Relaxed surfaces of K5Tl3O (Immm)

Miller indices refer to the conventional cell with roughly a = 16.3 Å, b = 8.2 Å, c = 9.4 Å. A slab's termination, or an adsorbate's site, needn't be the most stable one. Unless it was free, the lattice is the bulk crystal's, which may come from another functional.

A (011) slab (20 K, 4 O and 12 Tl atoms), relaxed in RPBE:
36
Lattice="10.7677 0 0 -2.9587 10.3532 0 0 0 25.3425" pbc="T T F"
K 3.092 0.499 7.961
K 6.925 1.596 7.971
K -0.37 3.11 7.961
Tl 3.25 4.309 8.044
K -0.368 7.096 7.971
K 7.091 9.401 8.099
Tl 6.255 5.365 8.425
Tl 3.44 7.489 8.425
O 9.151 1.282 9.312
O -1.282 9.151 9.312
Tl 4.493 2.853 10.74
Tl 1.509 5.104 10.74
K 0.718 0.953 10.905
K 8.432 3.225 11.018
K 8.236 7.442 11.015
K 0.784 8.993 11.018
K 4.893 9.964 11.015
Tl 4.522 5.996 11.141
Tl 6.522 8.647 14.201
K 5.571 1.065 14.325
K 6.152 4.679 14.328
K -0.507 5.649 14.325
K 2.809 7.2 14.328
K 2.517 3.337 14.438
Tl 9.51 1.436 14.603
Tl -1.232 9.539 14.603
O 4.852 3.008 16.031
O 1.559 5.492 16.031
Tl 7.604 7.154 16.918
Tl 4.789 9.278 16.918
K 3.954 5.242 17.244
Tl 7.794 10.334 17.298
K 3.605 1.18 17.382
K 7.079 2.694 17.371
K 0.143 3.791 17.382
K 0.645 7.546 17.371

A (011) slab with N added as an adsorbate (20 K, 1 N, 4 O and 12 Tl atoms, net moment 1 μB), relaxed in RPBE with the first 18 atoms held:
37
Lattice="10.7677 0 0 -2.9587 10.3532 0 0 0 25.3425" pbc="T T F"
K 3.092 0.499 6.711
K 6.925 1.596 6.721
K -0.37 3.11 6.711
K -0.368 7.096 6.721
Tl 3.25 4.309 6.794
K 7.091 9.401 6.849
Tl 6.255 5.365 7.175
Tl 3.44 7.489 7.175
O 9.151 1.282 8.062
O -1.282 9.151 8.062
Tl 4.493 2.853 9.49
Tl 1.509 5.104 9.49
K 0.718 0.953 9.655
K 8.432 3.225 9.768
K 8.236 7.442 9.765
K 0.784 8.993 9.768
K 4.893 9.964 9.765
Tl 4.522 5.996 9.891
Tl 6.491 8.628 12.848
K -0.337 5.738 13.05
K 6.272 4.5 13.197
K 5.592 0.823 13.305
Tl 9.622 1.463 13.253
K 2.617 3.322 13.293
K 2.91 7.31 13.302
Tl -1.298 9.567 13.375
O 4.899 2.972 14.836
O 1.628 5.502 14.852
Tl 7.763 7.289 15.581
N 2.941 9.656 15.685
Tl 4.941 8.98 15.85
Tl 0.058 0.2 15.998
K 4.011 5.081 16.087
K 3.743 1.003 16.18
K 7.011 2.093 16.201
K 0.061 3.968 16.167
K 1.009 7.737 16.205

A (011) slab with N added as an adsorbate (20 K, 1 N, 4 O and 12 Tl atoms, net moment 0.7 μB), relaxed in RPBE with the first 18 atoms held:
37
Lattice="10.7677 0 0 -2.9587 10.3532 0 0 0 25.3425" pbc="T T F"
K 3.092 0.499 6.711
K 6.925 1.596 6.721
K -0.37 3.11 6.711
K -0.368 7.096 6.721
Tl 3.25 4.309 6.794
K 7.091 9.401 6.849
Tl 6.255 5.365 7.175
Tl 3.44 7.489 7.175
O 9.151 1.282 8.062
O -1.282 9.151 8.062
Tl 4.493 2.853 9.49
Tl 1.509 5.104 9.49
K 0.718 0.953 9.655
K 8.432 3.225 9.768
K 8.236 7.442 9.765
K 0.784 8.993 9.768
K 4.893 9.964 9.765
Tl 4.522 5.996 9.891
K 6.072 4.509 13.129
K -0.525 5.531 13.078
K 2.722 7.002 13.078
Tl 9.659 1.539 13.229
K 2.542 3.172 13.168
Tl 6.162 8.709 13.161
K 5.801 0.819 13.271
Tl -1.398 9.471 13.274
N 8.252 0.283 14.696
O 4.799 2.807 14.818
O 1.547 5.314 14.786
Tl 7.415 7.003 15.723
Tl 7.487 10.293 16.027
K 3.395 1.042 16.057
K 7.062 2.382 16.128
K 3.894 5.004 16.069
K 0.583 7.362 16.116
Tl 4.531 8.869 16.105
K 0.059 3.744 16.165

A (011) slab with N added as an adsorbate (20 K, 1 N, 4 O and 12 Tl atoms, net moment 1 μB), relaxed in RPBE with the first 18 atoms held:
37
Lattice="10.7677 0 0 -2.9587 10.3532 0 0 0 25.3425" pbc="T T F"
K 3.092 0.499 6.711
K 6.925 1.596 6.721
K -0.37 3.11 6.711
K -0.368 7.096 6.721
Tl 3.25 4.309 6.794
K 7.091 9.401 6.849
Tl 6.255 5.365 7.175
Tl 3.44 7.489 7.175
O 9.151 1.282 8.062
O -1.282 9.151 8.062
Tl 4.493 2.853 9.49
Tl 1.509 5.104 9.49
K 0.718 0.953 9.655
K 8.432 3.225 9.768
K 8.236 7.442 9.765
K 0.784 8.993 9.768
K 4.893 9.964 9.765
Tl 4.522 5.996 9.891
Tl 6.521 8.655 12.913
K 5.523 1.142 13.023
K -0.412 5.625 13.019
K 6.048 4.837 13.207
K 2.995 7.141 13.206
K 2.502 3.314 13.297
Tl 9.528 1.58 13.405
Tl -1.106 9.586 13.417
O 4.88 2.973 14.832
O 1.523 5.508 14.831
N 5.484 7.268 14.802
Tl 7.633 6.985 15.636
Tl 4.618 9.246 15.651
Tl 0.005 0.024 15.89
K 7.108 2.599 16.091
K 3.968 5.255 16.062
K 0.558 7.55 16.091
K 3.635 1.226 16.24
K 0.177 3.84 16.239

A (011) slab (20 K, 4 O and 12 Tl atoms), relaxed in RPBE with the first 18 atoms held:
36
Lattice="10.7677 0 0 -2.9587 10.3532 0 0 0 25.3425" pbc="T T F"
K 3.092 0.499 6.711
K 6.925 1.596 6.721
K -0.37 3.11 6.711
K -0.368 7.096 6.721
Tl 3.25 4.309 6.794
K 7.091 9.401 6.849
Tl 6.255 5.365 7.175
Tl 3.44 7.489 7.175
O 9.151 1.282 8.062
O -1.282 9.151 8.062
Tl 4.493 2.853 9.49
Tl 1.509 5.104 9.49
K 0.718 0.953 9.655
K 8.432 3.225 9.768
K 8.236 7.442 9.765
K 0.784 8.993 9.768
K 4.893 9.964 9.765
Tl 4.522 5.996 9.891
Tl 6.49 8.594 12.961
K 5.553 1.036 13.077
K 6.109 4.639 13.07
K -0.54 5.585 13.102
K 2.752 7.159 13.088
K 2.493 3.296 13.216
Tl 9.527 1.382 13.41
Tl -1.266 9.508 13.409
O 4.829 2.972 14.786
O 1.543 5.431 14.796
Tl 7.594 7.08 15.622
Tl 4.734 9.25 15.623
K 3.939 5.199 16.001
K 3.613 1.124 16.145
K 7.065 2.69 16.116
K 0.633 7.484 16.149
Tl 7.745 10.243 16.115
K 0.149 3.727 16.166
